Relaxed structures from a DFT study of an O vacancy holding one H in amorphous In-Zn oxide (In:Zn = 1:3)

They can include metastable forms and reference structures, such as a clean host or a free molecule. Learned potentials proposed many of the starting structures, and made any amorphous part.

A periodic cell (HIn18O80Zn54, charge +1), relaxed in r2SCAN:
153
Lattice="12.4215 0 0 0 12.4215 0 0 0 12.4215" pbc="T T T"
In 9.256 0.986 0.051
O 5.918 5.45 0.098
Zn 7.349 4.152 0.152
O 3.262 7.156 0.175
Zn 4.798 11.198 0.175
O 10.458 6.565 0.315
Zn 1.33 6.885 0.289
O 6.024 0.397 0.528
O 1.66 4.705 0.541
Zn 0.799 2.492 0.593
Zn 10.533 4.547 0.602
In 3.851 4.98 0.575
O 0.953 10.266 0.618
O 9.988 11.481 0.719
O 12.338 0.609 0.778
O 5.386 9.283 0.852
In 4.284 1.535 0.99
H 7.57 10.827 1.259
In 1.793 12.106 1.43
O 2.303 1.767 1.625
O 4.871 3.424 1.635
O 11.733 3.371 1.638
O 8.771 4.298 1.619
O 7.793 7.217 1.627
Zn 11.124 7.504 1.832
In 4.018 8.164 1.926
O 3.882 11.849 1.911
Zn 6.265 6.03 2.006
O 0.56 6.9 2.017
O 8.729 1.169 2.06
In 7.229 9.184 2.074
Zn 7.153 12.417 2.081
Zn 11.528 1.333 2.378
Zn 0.711 9.434 2.386
In 0.65 4.854 2.476
O 4.396 6.199 2.495
Zn 10.069 10.848 2.542
O 11.243 9.268 2.608
Zn 8.816 5.869 2.815
Zn 8.469 2.891 2.937
O 2.445 8.717 3.116
O 1.26 11.243 3.331
Zn 5.02 3.066 3.457
O 2.378 4.259 3.493
O 10.359 6.668 3.484
O 8.677 9.766 3.481
Zn 2.16 2.279 3.551
O 10.812 12.32 3.596
O 5.91 8.63 3.654
Zn 4.455 12.315 3.688
O 6.442 12.041 3.837
O 0.348 1.73 3.917
O 7.145 5.751 3.864
O 6.857 2.518 3.993
O 3.867 1.631 4.18
Zn 3.809 5.53 4.193
Zn 2.665 10.329 4.256
Zn 9.383 0.676 4.488
O 12.325 4.661 4.496
In 10.126 8.604 4.473
O 9.597 2.686 4.627
Zn 0.179 12.294 4.551
Zn 1.659 7.762 4.679
Zn 6.11 10.311 4.748
Zn 11.559 2.916 4.833
Zn 6.78 4.234 4.98
O 4.826 4.192 5.114
Zn 11.402 6.217 5.121
In 7.036 7.505 5.101
O 12.208 8.056 5.107
O 4.269 10.959 5.103
Zn 6.631 0.998 5.256
Zn 1.666 4.517 5.375
O 2.587 6.338 5.605
O 9.024 7.179 5.851
O 2.113 9.315 5.95
Zn 3.991 2.592 5.968
O 8.372 0.397 6.093
O 10.378 9.925 6.077
O 7.15 9.507 6.192
O 2.185 3.007 6.335
In 0.033 9.7 6.428
O 0.359 11.789 6.388
O 5.609 6.893 6.589
O 5.399 1.475 6.769
O 11.253 2.45 6.772
In 9.178 2.789 6.773
O 7.355 3.844 6.77
Zn 3.532 10.396 6.785
In 8.756 10.833 6.947
O 11.717 5.913 7.036
Zn 3.662 7.442 6.965
Zn 11.601 0.61 7.337
Zn 6.424 5.418 7.572
Zn 1.084 6.019 7.745
In 9.627 6.467 7.751
Zn 11.644 4.051 7.869
O 4.509 9.091 7.879
Zn 1.702 2.54 8.106
In 6.475 8.456 8.055
Zn 4.378 0.593 8.295
In 6.544 2.443 8.284
O 9.778 4.404 8.284
O 10.25 11.853 8.257
O 3.191 11.521 8.352
O 7.624 6.732 8.51
O 2.426 7.091 8.487
O 0.352 9.769 8.488
Zn 1.267 11.7 8.529
O 0.549 1.091 8.653
O 8.564 2.097 8.711
O 0.911 4.298 8.731
O 7.879 9.969 8.798
O 3.399 2.132 9
O 5.895 4.283 9.139
O 6.049 0.688 9.405
O 10.414 7.477 9.362
Zn 9.319 0.505 9.548
Zn 1.028 8.292 9.495
Zn 3.995 10.098 9.514
Zn 11.31 10.663 9.457
Zn 9.17 8.811 9.908
Zn 6.869 11.353 9.865
Zn 4.257 3.624 9.987
O 5.494 7.444 10.112
In 9.414 3.575 10.248
Zn 6.674 5.871 10.31
In 3.448 7.096 10.439
O 2.604 9.098 10.433
Zn 12.324 1.158 10.548
O 0.307 11.622 10.558
Zn 2.915 1.335 10.764
O 10.442 1.632 10.816
In 1.052 4.526 10.83
O 3.231 5.023 10.784
O 0.704 6.802 10.84
O 5.401 10.484 10.769
Zn 11.115 6.517 10.859
O 10.501 9.877 10.96
O 8.276 12.101 11.004
O 1.279 2.424 11.141
O 11.22 4.49 11.102
O 8.338 5.288 11.123
Zn 6.345 1.403 11.26
Zn 1.856 10.616 11.325
O 4.559 2.319 11.463
Zn 6.042 8.738 11.475
O 7.936 2.543 11.65
O 8.001 8.685 11.56
O 3.016 12.136 11.83
Zn 8.877 10.423 11.956
Zn 8.584 6.926 12.274
Zn 11.708 11.101 12.303

A periodic cell (HIn18O80Zn54, charge +1), relaxed in HSE06:
153
Lattice="12.4215 0 0 0 12.4215 0 0 0 12.4215" pbc="T T T"
In 9.242 0.977 0.019
O 5.916 5.429 0.104
Zn 7.373 4.153 0.159
O 3.249 7.144 0.16
Zn 4.801 11.201 0.178
O 10.461 6.572 0.323
Zn 1.323 6.85 0.281
O 6.02 0.401 0.526
O 1.672 4.699 0.534
Zn 0.787 2.48 0.591
Zn 10.534 4.555 0.606
In 3.856 4.971 0.566
O 0.957 10.284 0.616
O 9.985 11.49 0.711
O 12.343 0.606 0.791
O 5.367 9.273 0.873
In 4.278 1.531 0.982
H 7.553 10.798 1.258
In 1.801 12.113 1.416
O 2.302 1.762 1.61
O 4.837 3.411 1.635
O 11.743 3.384 1.641
O 8.776 4.3 1.636
O 7.782 7.225 1.63
Zn 11.138 7.496 1.858
In 3.977 8.153 1.887
O 3.881 11.876 1.906
O 8.729 1.181 2.009
Zn 6.259 6.04 2.009
O 0.558 6.867 2.01
Zn 7.154 0.018 2.083
In 7.219 9.177 2.093
Zn 11.528 1.322 2.385
Zn 0.71 9.473 2.386
In 0.655 4.842 2.473
O 4.39 6.213 2.472
Zn 10.07 10.848 2.534
O 11.252 9.271 2.619
Zn 8.807 5.883 2.816
Zn 8.491 2.868 2.942
O 2.44 8.716 3.101
O 1.28 11.263 3.319
Zn 2.163 2.279 3.529
Zn 5.031 3.043 3.45
O 2.37 4.258 3.486
O 10.344 6.687 3.503
O 8.689 9.756 3.471
O 10.805 12.32 3.606
O 5.947 8.621 3.682
Zn 4.46 12.31 3.69
O 6.442 12.042 3.834
O 0.346 1.737 3.921
O 7.147 5.758 3.873
O 6.868 2.514 3.992
O 3.863 1.625 4.178
Zn 3.811 5.531 4.168
Zn 2.669 10.321 4.244
O 12.325 4.67 4.495
In 10.126 8.612 4.475
Zn 0.191 12.297 4.539
Zn 9.419 0.658 4.567
O 9.6 2.667 4.655
Zn 1.66 7.78 4.694
Zn 11.57 2.924 4.849
Zn 6.122 10.306 4.751
Zn 6.772 4.231 4.973
O 4.826 4.193 5.084
Zn 11.41 6.227 5.128
In 7.05 7.497 5.112
O 12.204 8.065 5.119
O 4.275 10.944 5.093
Zn 6.64 0.993 5.26
Zn 1.675 4.53 5.359
O 2.607 6.35 5.585
O 9.026 7.182 5.87
O 2.084 9.351 5.934
Zn 3.989 2.604 5.951
O 8.351 0.338 6.106
O 10.368 9.912 6.085
O 7.158 9.496 6.203
O 2.195 3.042 6.35
In 0.016 9.707 6.427
O 0.329 11.79 6.381
O 5.635 6.878 6.595
O 5.403 1.494 6.77
O 11.242 2.466 6.789
In 9.188 2.851 6.786
O 7.359 3.854 6.764
Zn 3.546 10.365 6.773
Zn 3.691 7.387 6.975
In 8.753 10.81 6.959
O 11.716 5.919 7.051
Zn 11.586 0.616 7.348
Zn 6.451 5.418 7.6
Zn 1.073 6.011 7.793
In 9.624 6.483 7.761
Zn 11.635 4.068 7.884
O 4.52 9.065 7.873
In 6.484 8.455 8.043
Zn 1.708 2.548 8.11
Zn 4.385 0.601 8.293
In 6.552 2.443 8.272
O 9.767 4.426 8.297
O 3.21 11.511 8.331
O 10.24 11.852 8.258
O 7.625 6.75 8.523
O 2.435 7.082 8.493
O 0.354 9.773 8.475
Zn 1.282 11.7 8.469
O 0.558 1.081 8.638
O 8.565 2.12 8.69
O 0.899 4.291 8.754
O 7.867 9.966 8.793
O 3.396 2.124 9.007
O 5.901 4.264 9.14
O 6.059 0.701 9.397
O 10.402 7.471 9.368
Zn 9.306 0.523 9.531
Zn 1.048 8.304 9.492
Zn 3.997 10.08 9.502
Zn 11.319 10.671 9.454
Zn 9.16 8.806 9.917
Zn 6.858 11.353 9.867
Zn 4.257 3.619 9.986
O 5.478 7.433 10.137
In 9.408 3.584 10.254
Zn 6.659 5.864 10.335
In 3.445 7.087 10.441
O 2.607 9.096 10.437
Zn 12.317 1.157 10.523
O 0.301 11.627 10.556
Zn 2.902 1.343 10.773
O 10.432 1.637 10.806
In 1.054 4.519 10.841
O 3.229 5.021 10.78
O 0.702 6.786 10.827
O 5.395 10.478 10.767
Zn 11.117 6.511 10.864
O 10.495 9.881 10.946
O 8.275 12.101 10.988
O 1.26 2.425 11.138
O 11.211 4.483 11.103
O 8.337 5.29 11.129
Zn 6.335 1.413 11.259
Zn 1.85 10.624 11.319
O 4.548 2.315 11.467
Zn 6.04 8.741 11.485
O 7.94 2.547 11.63
O 7.996 8.685 11.564
O 3.014 12.134 11.83
Zn 8.883 10.426 11.946
Zn 8.591 6.936 12.287
Zn 11.709 11.116 12.296

A periodic cell (In18O81Zn54), relaxed in r2SCAN:
153
Lattice="12.4215 0 0 0 12.4215 0 0 0 12.4215" pbc="T T T"
In 9.237 1.095 0.041
Zn 7.342 4.167 0.131
O 3.27 7.198 0.2
Zn 4.827 11.196 0.196
O 10.43 6.594 0.291
Zn 1.348 6.952 0.292
O 6.075 0.37 0.556
Zn 0.904 2.591 0.647
Zn 10.527 4.576 0.605
O 1.642 4.734 0.579
In 3.82 4.996 0.589
O 0.978 10.279 0.621
O 10.237 11.781 0.568
O 0.093 0.722 0.764
O 5.379 9.3 0.831
In 4.391 1.564 1.033
In 1.855 12.146 1.438
O 7.696 7.081 1.522
O 2.42 1.824 1.644
O 8.753 4.307 1.589
O 8.143 10.684 1.572
O 11.74 3.426 1.652
O 4.959 3.48 1.664
Zn 11.064 7.548 1.801
O 3.914 11.857 1.946
Zn 6.219 5.893 1.985
O 0.51 6.986 1.977
In 4.033 8.194 2.018
O 8.74 1.23 2.087
In 7.127 9.002 2.117
Zn 7.221 12.357 2.113
Zn 11.543 1.314 2.313
Zn 10.016 10.961 2.311
Zn 0.63 9.466 2.383
In 0.577 4.952 2.521
O 4.365 6.166 2.463
O 11.09 9.343 2.585
Zn 8.798 5.919 2.783
Zn 8.442 2.949 2.942
O 2.368 8.725 3.118
O 1.22 11.254 3.303
O 10.41 6.606 3.419
Zn 5.033 3.067 3.486
O 2.318 4.301 3.507
O 10.772 12.295 3.535
Zn 2.15 2.317 3.553
O 5.604 8.624 3.612
Zn 4.483 12.341 3.719
O 0.332 1.731 3.889
O 7.142 5.745 3.853
O 8.271 8.862 3.851
O 6.459 12 3.883
O 6.861 2.527 4.032
O 3.856 1.653 4.199
Zn 3.799 5.532 4.183
Zn 2.633 10.345 4.235
Zn 9.359 0.743 4.392
In 10.183 8.57 4.464
Zn 0.123 12.293 4.52
O 9.599 2.73 4.615
O 12.294 4.705 4.553
Zn 1.648 7.78 4.72
Zn 11.559 2.931 4.809
Zn 6.007 10.239 4.75
Zn 6.776 4.267 5.007
O 4.818 4.209 5.122
In 7.157 7.548 5.058
O 12.188 8.049 5.121
O 4.209 10.993 5.118
Zn 11.249 6.194 5.213
Zn 6.64 0.985 5.273
Zn 1.642 4.554 5.401
O 2.624 6.365 5.61
O 9.201 7.006 5.894
O 2.052 9.364 5.938
Zn 3.991 2.611 5.985
O 10.342 9.972 6.013
O 8.418 0.443 6.066
O 7.091 9.575 6.251
O 2.192 3.051 6.362
In 12.412 9.736 6.422
O 0.323 11.82 6.362
O 5.707 6.91 6.563
O 5.399 1.484 6.773
O 11.259 2.46 6.755
In 9.179 2.772 6.761
O 7.364 3.847 6.784
Zn 3.489 10.378 6.789
In 8.738 10.868 6.939
Zn 3.743 7.393 6.966
O 11.775 5.919 7.104
Zn 11.602 0.63 7.349
Zn 6.501 5.445 7.592
Zn 1.127 6.013 7.788
In 9.662 6.467 7.843
Zn 11.673 4.043 7.86
O 4.505 9.077 7.854
Zn 1.729 2.551 8.134
In 6.492 8.472 8.056
Zn 4.383 0.588 8.298
In 6.542 2.455 8.293
O 9.803 4.394 8.29
O 10.252 11.86 8.266
O 3.186 11.52 8.354
O 2.481 7.084 8.494
O 0.327 9.774 8.48
O 7.647 6.762 8.553
Zn 1.27 11.722 8.57
O 0.549 1.117 8.663
O 8.561 2.095 8.7
O 0.928 4.29 8.759
O 7.906 9.987 8.803
O 3.422 2.13 9.027
O 5.885 4.298 9.134
O 6.056 0.679 9.389
O 10.438 7.541 9.406
Zn 1.053 8.304 9.461
Zn 4.02 10.089 9.493
Zn 11.301 10.663 9.472
Zn 9.331 0.519 9.566
Zn 6.897 11.347 9.865
Zn 4.275 3.629 10.026
Zn 9.171 8.867 9.964
O 5.487 7.469 10.105
In 9.431 3.596 10.233
Zn 6.616 5.86 10.357
O 2.613 9.107 10.411
In 3.456 7.105 10.469
O 0.379 11.638 10.517
Zn 12.354 1.199 10.585
Zn 2.945 1.346 10.807
O 10.463 1.692 10.785
In 1.049 4.547 10.849
O 3.223 5.025 10.805
O 0.733 6.83 10.835
O 5.408 10.499 10.751
Zn 11.146 6.553 10.874
O 10.489 9.934 11.01
O 8.254 12.153 11.018
O 11.236 4.528 11.11
O 8.334 5.283 11.092
O 1.324 2.455 11.16
Zn 6.377 1.342 11.253
Zn 1.921 10.613 11.344
O 4.605 2.304 11.484
Zn 6.06 8.759 11.47
O 7.921 2.567 11.618
O 8.003 8.71 11.559
O 3.056 12.13 11.851
Zn 8.888 10.521 12.094
Zn 8.566 6.938 12.203
Zn 11.811 11.126 12.216
O 5.862 5.41 12.41

A periodic cell (HIn18O80Zn54, charge -1), relaxed in r2SCAN:
153
Lattice="12.4215 0 0 0 12.4215 0 0 0 12.4215" pbc="T T T"
In 9.265 0.992 0.1
Zn 7.312 4.144 0.147
O 3.177 7.261 0.199
Zn 1.26 7.69 0.208
Zn 4.743 11.111 0.235
O 10.375 6.602 0.278
O 0.879 9.875 0.531
O 5.947 0.286 0.632
O 1.696 4.514 0.621
Zn 10.504 4.568 0.628
In 3.761 5.133 0.626
Zn 1.012 2.523 0.655
O 5.343 9.244 0.727
O 10.041 11.508 0.74
O 0.097 0.61 0.8
In 4.456 1.7 0.977
In 1.849 12.018 1.445
O 7.684 7.202 1.488
O 11.775 3.406 1.637
O 8.747 4.307 1.597
O 2.514 1.654 1.652
O 4.933 3.573 1.668
O 0.463 7.025 1.831
Zn 11.003 7.565 1.796
Zn 6.209 6.048 1.931
In 4.044 8.312 2.035
In 7.251 9.282 1.984
O 8.599 1.152 2.052
O 3.743 11.304 2.08
Zn 7.221 12.134 2.112
Zn 11.724 1.498 2.367
In 0.616 5.025 2.436
O 4.367 6.262 2.46
Zn 0.585 9.382 2.489
Zn 10.131 11.075 2.637
Zn 8.757 5.992 2.742
O 11.06 9.343 2.653
Zn 8.482 2.906 2.928
O 2.335 8.641 3.16
O 1.155 11.187 3.307
O 10.415 6.565 3.398
Zn 2.294 2.419 3.485
Zn 5.117 3.105 3.475
O 2.362 4.386 3.466
O 5.646 8.72 3.538
O 11.026 0.154 3.554
Zn 4.398 12.328 3.593
O 8.294 8.745 3.746
H 8.853 11.354 3.718
O 7.108 5.762 3.808
O 6.343 12.065 3.86
O 0.547 1.849 3.968
O 6.906 2.573 4.049
Zn 2.681 10.322 4.144
O 3.94 1.669 4.168
Zn 3.838 5.58 4.178
Zn 9.291 0.575 4.277
O 12.32 4.7 4.471
In 10.147 8.522 4.509
O 9.634 2.629 4.57
Zn 0.289 12.409 4.563
Zn 5.958 10.299 4.71
Zn 11.569 2.919 4.783
Zn 1.654 7.765 4.799
Zn 6.82 4.311 5.015
In 7.074 7.586 4.95
O 4.847 4.236 5.105
O 12.177 8.028 5.14
O 4.169 11.046 5.118
Zn 6.609 1.012 5.246
Zn 11.263 6.152 5.181
Zn 1.637 4.529 5.352
O 2.65 6.347 5.635
O 9.189 6.991 5.886
O 2.028 9.392 5.925
Zn 4.007 2.655 5.978
O 10.34 9.984 6.013
O 8.394 0.505 6.095
O 7.085 9.607 6.178
In 12.402 9.761 6.384
O 0.358 11.852 6.404
O 2.249 3.154 6.458
O 5.719 6.906 6.532
O 11.261 2.459 6.749
In 9.163 2.649 6.708
O 5.394 1.516 6.778
O 7.406 3.842 6.785
Zn 3.487 10.372 6.761
In 8.72 10.908 6.89
Zn 3.751 7.361 6.987
O 11.788 5.843 7.066
Zn 11.577 0.646 7.376
Zn 6.533 5.449 7.587
Zn 1.133 5.937 7.788
In 9.666 6.417 7.82
O 4.502 9.063 7.822
Zn 11.65 4.008 7.902
In 6.505 8.475 7.981
Zn 1.71 2.558 8.19
Zn 4.395 0.587 8.281
In 6.557 2.458 8.301
O 9.798 4.368 8.336
O 3.19 11.519 8.338
O 10.23 11.879 8.268
Zn 1.268 11.724 8.415
O 7.655 6.781 8.546
O 2.448 7.069 8.485
O 0.317 9.817 8.456
O 0.54 1.087 8.703
O 8.573 2.078 8.728
O 7.911 9.99 8.739
O 0.887 4.276 8.847
O 3.406 2.095 9.05
O 5.857 4.293 9.111
O 6.081 0.653 9.362
O 10.471 7.51 9.367
Zn 1.014 8.3 9.396
Zn 3.999 10.067 9.467
Zn 11.293 10.688 9.469
Zn 9.294 0.487 9.604
Zn 6.882 11.301 9.815
Zn 9.168 8.821 9.872
Zn 4.251 3.618 10.031
O 5.426 7.425 10.057
In 9.414 3.559 10.269
Zn 6.559 5.838 10.371
O 2.568 9.115 10.376
In 3.396 7.101 10.474
Zn 12.356 1.138 10.648
O 0.265 11.597 10.63
O 5.387 10.492 10.705
Zn 2.947 1.283 10.813
O 3.206 5.021 10.822
O 0.71 6.91 10.849
O 10.45 1.615 10.858
In 1.04 4.568 10.946
Zn 11.141 6.549 10.886
O 10.409 9.937 10.964
O 8.288 5.242 11.088
O 8.198 12.113 11.069
O 1.333 2.409 11.161
O 11.226 4.515 11.152
Zn 6.43 1.222 11.267
Zn 1.827 10.61 11.303
O 4.659 2.239 11.415
Zn 6.013 8.721 11.406
O 7.968 8.669 11.434
O 7.916 2.509 11.674
O 3.005 12.063 11.899
Zn 8.79 10.395 12.091
Zn 8.514 6.919 12.177
Zn 11.68 10.934 12.295
O 5.841 5.43 12.399

A periodic cell (HIn18O80Zn54, charge -1), relaxed in HSE06:
153
Lattice="12.4215 0 0 0 12.4215 0 0 0 12.4215" pbc="T T T"
In 9.278 0.98 0.072
Zn 7.349 4.136 0.149
O 3.168 7.236 0.202
Zn 1.249 7.678 0.21
O 10.372 6.621 0.277
Zn 4.737 11.118 0.255
O 0.842 9.789 0.498
O 5.938 0.3 0.636
O 1.698 4.507 0.627
Zn 10.507 4.588 0.643
In 3.75 5.125 0.63
Zn 1.016 2.532 0.662
O 5.303 9.244 0.73
O 10.059 11.507 0.713
O 0.127 0.66 0.838
In 4.475 1.72 0.972
In 1.865 12.075 1.448
O 7.655 7.2 1.481
O 8.746 4.312 1.61
O 2.549 1.68 1.653
O 11.774 3.433 1.662
O 4.91 3.574 1.691
O 0.467 6.985 1.832
Zn 11.025 7.557 1.811
Zn 6.204 6.02 1.933
O 8.616 1.155 2.007
In 4.037 8.286 2.026
In 7.242 9.272 1.977
O 3.732 11.348 2.091
Zn 7.243 12.123 2.106
Zn 11.726 1.514 2.389
O 4.363 6.256 2.45
In 0.612 5.015 2.453
Zn 0.591 9.416 2.472
Zn 10.147 11.086 2.613
Zn 8.749 6.011 2.739
O 11.068 9.348 2.662
Zn 8.496 2.885 2.925
O 2.339 8.645 3.14
O 1.167 11.207 3.279
O 10.405 6.582 3.395
Zn 2.295 2.425 3.488
Zn 5.12 3.091 3.491
O 2.346 4.389 3.478
O 5.647 8.709 3.526
O 11.026 0.154 3.561
Zn 4.409 12.341 3.614
O 8.292 8.721 3.741
H 8.835 11.358 3.696
O 7.108 5.762 3.812
O 6.352 12.084 3.858
O 0.548 1.858 3.989
O 6.917 2.58 4.052
Zn 2.691 10.327 4.111
O 3.931 1.676 4.192
Zn 3.831 5.577 4.171
Zn 9.303 0.561 4.3
O 12.307 4.715 4.487
In 10.143 8.522 4.502
Zn 0.295 12.409 4.548
O 9.638 2.617 4.582
Zn 5.978 10.306 4.677
Zn 11.573 2.933 4.809
Zn 1.651 7.791 4.803
In 7.05 7.586 4.913
Zn 6.814 4.312 5.024
O 4.848 4.243 5.098
O 12.169 8.037 5.147
O 4.183 11.025 5.101
Zn 11.241 6.163 5.207
Zn 6.612 1.024 5.253
Zn 1.631 4.56 5.359
O 2.667 6.373 5.615
O 9.263 6.962 5.887
O 2.006 9.432 5.899
Zn 3.998 2.682 5.987
O 10.33 9.983 6.002
O 8.392 0.498 6.106
O 7.103 9.613 6.151
In 12.385 9.76 6.377
O 0.338 11.849 6.391
O 2.251 3.204 6.492
O 5.755 6.898 6.516
In 9.156 2.648 6.703
Zn 3.508 10.338 6.737
O 5.399 1.546 6.786
O 11.241 2.463 6.772
O 7.422 3.854 6.791
In 8.728 10.911 6.883
Zn 3.778 7.319 6.995
O 11.818 5.838 7.094
Zn 11.574 0.648 7.387
Zn 6.585 5.469 7.625
In 9.688 6.428 7.828
O 4.524 9.036 7.81
Zn 11.632 4.018 7.917
Zn 1.142 5.903 7.859
In 6.53 8.495 7.922
Zn 1.709 2.553 8.209
Zn 4.408 0.593 8.283
In 6.564 2.47 8.299
O 3.22 11.505 8.304
Zn 1.302 11.717 8.315
O 10.22 11.883 8.265
O 9.79 4.392 8.364
O 0.322 9.823 8.437
O 7.679 6.844 8.522
O 2.464 7.056 8.494
O 0.558 1.05 8.701
O 8.572 2.098 8.712
O 7.897 10.008 8.71
O 0.867 4.248 8.887
O 3.404 2.08 9.059
O 5.856 4.287 9.111
O 6.096 0.67 9.353
O 10.465 7.508 9.375
Zn 1.035 8.311 9.387
Zn 4 10.045 9.451
Zn 11.301 10.697 9.458
Zn 9.287 0.509 9.592
Zn 6.872 11.302 9.81
Zn 9.13 8.8 9.86
Zn 4.243 3.609 10.031
O 5.396 7.392 10.099
In 9.412 3.572 10.275
Zn 6.497 5.804 10.437
O 2.572 9.113 10.377
In 3.377 7.087 10.489
Zn 12.361 1.112 10.651
O 5.379 10.494 10.694
O 0.233 11.576 10.671
Zn 2.939 1.284 10.83
O 10.449 1.621 10.847
O 3.197 5.009 10.829
O 0.718 6.892 10.835
Zn 11.148 6.547 10.888
O 10.367 9.933 10.922
In 1.035 4.555 10.968
O 8.272 5.249 11.086
O 8.19 12.125 11.057
O 1.323 2.402 11.165
O 11.218 4.512 11.167
Zn 6.438 1.221 11.266
Zn 1.809 10.6 11.32
O 4.657 2.231 11.416
Zn 5.992 8.727 11.405
O 7.946 8.669 11.429
O 7.935 2.509 11.655
O 2.984 12.052 11.912
Zn 8.769 10.405 12.077
Zn 8.513 6.931 12.181
Zn 11.646 10.819 12.261
O 5.83 5.381 12.414

A periodic cell (HIn18O80Zn54, charge +1), relaxed in r2SCAN:
153
Lattice="12.4215 0 0 0 12.4215 0 0 0 12.4215" pbc="T T T"
In 9.227 0.961 0.075
Zn 7.345 4.173 0.157
O 5.939 5.492 0.166
O 3.285 7.136 0.233
O 10.473 6.558 0.315
Zn 1.347 6.872 0.31
O 6.029 0.354 0.482
Zn 0.79 2.51 0.588
Zn 10.543 4.54 0.598
O 1.669 4.706 0.554
In 3.875 4.983 0.608
O 0.923 10.276 0.625
O 4.989 9.399 0.657
O 12.314 0.609 0.778
O 9.935 11.45 0.759
In 4.296 1.556 1.023
H 5.654 9.869 1.205
In 1.769 12.119 1.424
O 2.288 1.785 1.61
O 8.789 4.282 1.616
O 4.896 3.423 1.655
O 11.741 3.375 1.651
O 7.897 7.242 1.674
Zn 11.126 7.484 1.846
O 3.87 11.924 1.854
Zn 6.318 6.107 2.032
O 0.572 6.904 2.035
In 4.028 8.111 2.026
Zn 7.103 12.333 2.048
O 8.669 1.116 2.097
In 7.573 9.307 2.086
Zn 11.564 1.362 2.393
Zn 0.715 9.412 2.379
In 0.667 4.854 2.487
O 4.436 6.168 2.562
O 11.249 9.245 2.632
Zn 10.152 10.865 2.598
Zn 8.858 5.839 2.833
Zn 8.446 2.883 2.918
O 2.433 8.706 3.151
O 1.251 11.243 3.328
Zn 2.179 2.286 3.54
Zn 5.032 3.08 3.482
O 2.403 4.265 3.504
O 10.396 6.645 3.511
O 5.963 8.643 3.489
O 10.844 12.362 3.614
O 8.776 9.859 3.691
Zn 4.434 12.306 3.66
O 6.423 12.051 3.826
O 0.38 1.737 3.932
O 7.173 5.748 3.868
O 6.862 2.522 4.008
O 3.878 1.629 4.176
Zn 3.823 5.516 4.26
Zn 2.624 10.327 4.279
Zn 9.319 0.697 4.388
O 12.343 4.635 4.497
In 10.178 8.569 4.543
O 9.597 2.696 4.612
Zn 0.197 12.307 4.574
Zn 1.675 7.739 4.706
Zn 6.117 10.291 4.657
Zn 11.553 2.899 4.833
Zn 6.806 4.237 4.985
Zn 11.432 6.185 5.136
In 7.036 7.518 5.054
O 12.239 8.037 5.142
O 4.271 10.929 5.052
O 4.848 4.179 5.16
Zn 6.621 0.989 5.256
Zn 1.667 4.474 5.382
O 2.569 6.31 5.658
O 9.008 7.164 5.854
Zn 3.998 2.567 5.98
O 2.139 9.299 5.981
O 8.384 0.398 6.056
O 7.128 9.498 6.137
O 10.409 9.833 6.203
O 2.192 2.973 6.342
O 0.373 11.775 6.404
O 5.603 6.902 6.547
In 0.066 9.68 6.472
O 5.407 1.458 6.776
O 11.261 2.443 6.774
In 9.184 2.757 6.764
O 7.374 3.843 6.774
Zn 3.573 10.422 6.76
In 8.768 10.838 6.893
O 11.729 5.899 7.043
Zn 3.655 7.459 6.983
Zn 11.605 0.606 7.347
Zn 6.404 5.42 7.533
Zn 1.119 6.003 7.719
In 9.629 6.453 7.745
Zn 11.647 4.046 7.881
O 4.518 9.095 7.853
In 6.488 8.468 7.998
Zn 1.702 2.538 8.117
Zn 4.382 0.601 8.317
In 6.551 2.458 8.275
O 9.781 4.393 8.289
O 3.194 11.527 8.33
O 10.247 11.862 8.252
O 7.612 6.734 8.486
O 2.433 7.085 8.513
O 0.373 9.774 8.531
Zn 1.27 11.702 8.521
O 0.554 1.086 8.67
O 8.567 2.085 8.715
O 0.923 4.298 8.73
O 7.886 9.979 8.743
O 3.412 2.155 9.001
O 5.898 4.299 9.124
O 6.054 0.715 9.412
O 10.42 7.467 9.353
Zn 1.038 8.27 9.505
Zn 3.962 10.071 9.474
Zn 11.287 10.659 9.456
Zn 9.325 0.495 9.563
Zn 6.908 11.383 9.798
Zn 9.175 8.817 9.866
Zn 4.278 3.639 9.995
O 5.481 7.441 10.107
Zn 6.724 5.913 10.246
In 9.415 3.566 10.253
In 3.453 7.085 10.479
O 2.613 9.09 10.458
Zn 12.303 1.156 10.559
O 0.249 11.623 10.575
O 5.414 10.516 10.664
Zn 2.887 1.386 10.757
O 10.423 1.626 10.845
In 1.057 4.539 10.831
O 3.242 5.017 10.812
Zn 11.115 6.517 10.858
O 0.715 6.799 10.864
O 10.465 9.879 10.967
O 8.282 12.07 11.013
O 1.251 2.439 11.136
O 11.224 4.488 11.1
O 8.333 5.282 11.117
Zn 6.35 1.428 11.256
Zn 1.778 10.585 11.307
Zn 6.062 8.796 11.385
O 4.549 2.315 11.482
O 7.981 8.626 11.477
O 7.932 2.544 11.678
O 2.924 12.145 11.749
Zn 8.835 10.368 11.992
Zn 8.588 6.916 12.285
Zn 11.66 11.104 12.312
Zn 4.656 11.375 12.33
